Relaxed structures: P6/mmm NbAu2(10-11) on Fm-3m Al(110)

3 cells of NbAu2(10-11) on 6 of Al(110), with [01-1-1] along [1-1-4]; the film is strained by +0.1% and −1.2% in the plane and +0.8% along its normal. The learned potential PET-MAD placed the film on the substrate, for up to three pairs of terminations. DFT then relaxed up to 6 Å on each side of the interface, with the rest of the substrate held and the rest of the film rigid, and the same atoms of each slab alone.

The interface (54 Al, 36 Au and 18 Nb atoms), relaxed in r2SCAN+rVV10:
108
Lattice="2.8127 7.9555 0 -8.4381 0 0 0 0 38.4" pbc="T T F"
Al -5.626 0.001 6.7
Al -2.813 0.001 6.7
Al 0 0.001 6.7
Al -5.626 3.978 6.7
Al -2.813 3.978 6.7
Al 0 3.978 6.7
Al -7.033 1.988 8.019
Al -4.22 1.988 8.019
Al -1.407 1.988 8.019
Al -4.22 5.965 8.019
Al -1.407 5.965 8.019
Al 1.406 5.965 8.019
Al -5.624 3.976 9.492
Al -2.812 3.976 9.492
Al 0.001 3.976 9.492
Al -5.624 7.954 9.492
Al -2.812 7.954 9.492
Al 0.001 7.954 9.492
Al -7.031 1.987 10.861
Al -4.218 1.987 10.861
Al -1.405 1.987 10.861
Al -4.218 5.965 10.861
Al -1.405 5.965 10.861
Al 1.407 5.965 10.861
Al -5.625 0 12.302
Al -2.813 0 12.302
Al 0 0 12.302
Al -5.625 3.978 12.302
Al -2.813 3.978 12.302
Al 0 3.978 12.302
Al -7.064 2.011 13.582
Al -4.228 5.957 13.622
Al -4.224 1.99 13.668
Al -1.432 2.012 13.73
Al -1.442 6.005 13.72
Al 1.367 5.979 13.679
Al -0.085 0.009 15.043
Al -5.666 4.004 15.004
Al -5.632 0.058 15.073
Al -2.854 0.051 15.217
Al -2.865 3.936 15.17
Al -0.14 4.11 15.163
Al -7.268 2.078 16.142
Al -4.16 6.008 16.235
Al 1.383 6.001 16.436
Al -4.369 1.951 16.635
Al -1.551 2.042 16.763
Al -1.437 6.226 16.823
Al -5.593 4.152 17.68
Al -5.312 7.815 17.762
Al -0.019 4.082 17.974
Al 0.286 7.878 18.204
Al -3.11 4.738 18.302
Au -6.541 1.867 18.432
Au 1.768 5.873 19.269
Au -1.821 2.89 19.396
Al -5.481 0.121 19.708
Nb -1.099 5.845 20
Nb -0.203 0.657 20.248
Nb -4.763 3.245 20.192
Au -4.085 6.098 20.323
Au 0.706 3.483 20.412
Au -3.163 0.774 20.46
Au -6.447 1.551 21.831
Au -2.713 4.259 21.823
Au 1.028 6.859 21.826
Nb -5.717 4.507 22.313
Nb -1.965 7.094 22.345
Nb -1.059 1.882 22.359
Au -3.976 2.059 22.733
Au -0.227 4.681 22.704
Au -4.919 7.327 22.696
Au -2.69 0.198 24.152
Au -7.373 2.851 24.157
Au -3.632 5.509 24.167
Nb -5.685 0.455 24.663
Nb -1.939 3.119 24.657
Nb 1.815 5.77 24.652
Au -0.185 0.636 24.971
Au -4.873 3.288 24.971
Au -1.122 5.94 24.971
Au -3.594 1.481 26.479
Au 0.156 4.133 26.479
Au -4.532 6.784 26.479
Nb -6.552 1.687 26.866
Nb -2.801 4.339 26.866
Nb 0.949 6.991 26.866
Au -1.071 1.889 27.215
Au -5.758 4.541 27.215
Au -2.008 7.193 27.215
Au -8.276 0.15 28.806
Au -4.526 2.802 28.806
Au -0.776 5.454 28.806
Nb -2.777 0.329 29.175
Nb 0.973 2.981 29.175
Nb -3.715 5.633 29.175
Au -5.714 0.503 29.464
Au -1.964 3.155 29.464
Au 1.787 5.807 29.464
Nb -3.684 1.616 31.233
Nb 0.066 4.268 31.233
Nb -4.622 6.92 31.233
Au -0.789 1.502 31.253
Au -5.477 4.154 31.253
Au -1.727 6.806 31.253
Au -6.56 1.709 31.794
Au -2.81 4.361 31.794
Au 0.94 7.013 31.794

The strained slab of P6/mmm NbAu2(10-11) alone (36 Au and 18 Nb atoms), relaxed in r2SCAN+rVV10:
54
Lattice="2.8127 7.9555 0 -8.4381 0 0 0 0 25.6" pbc="T T F"
Au -5.742 0.536 6.899
Au -1.999 3.182 6.899
Au 1.719 5.886 6.865
Au -3.139 0.823 7.5
Nb -0.299 0.805 7.466
Nb -5.01 3.47 7.466
Au 0.599 3.518 7.502
Nb -1.255 6.096 7.466
Au -4.112 6.153 7.501
Au -6.625 1.782 9.181
Au -2.881 4.43 9.18
Au 0.884 7.068 9.199
Nb -1.144 1.974 9.551
Nb -5.826 4.624 9.56
Nb -2.076 7.282 9.552
Au -4.093 2.174 9.918
Au -0.353 4.824 9.928
Au -5.027 7.486 9.929
Au -2.838 0.398 11.455
Au 0.913 3.048 11.455
Au -3.774 5.7 11.455
Nb -5.818 0.637 11.905
Nb -2.07 3.288 11.905
Nb 1.682 5.94 11.908
Au -0.315 0.808 12.23
Au -5.003 3.46 12.23
Au -1.253 6.111 12.23
Au -3.724 1.652 13.738
Au 0.026 4.304 13.738
Au -4.662 6.956 13.738
Nb -6.682 1.858 14.124
Nb -2.932 4.51 14.124
Nb 0.818 7.162 14.124
Au -1.201 2.061 14.474
Au -5.889 4.713 14.474
Au -2.138 7.365 14.474
Au 0.031 0.322 16.064
Au -4.657 2.974 16.064
Au -0.906 5.625 16.064
Nb -2.907 0.501 16.433
Nb 0.843 3.153 16.433
Nb -3.845 5.804 16.433
Au -5.844 0.675 16.722
Au -2.094 3.327 16.722
Au 1.656 5.979 16.722
Au -0.919 1.674 18.512
Nb -3.815 1.788 18.492
Au -5.607 4.326 18.512
Nb -0.064 4.44 18.492
Au -1.857 6.978 18.512
Nb -4.752 7.092 18.492
Au -6.691 1.881 19.052
Au -2.941 4.532 19.052
Au 0.81 7.184 19.052
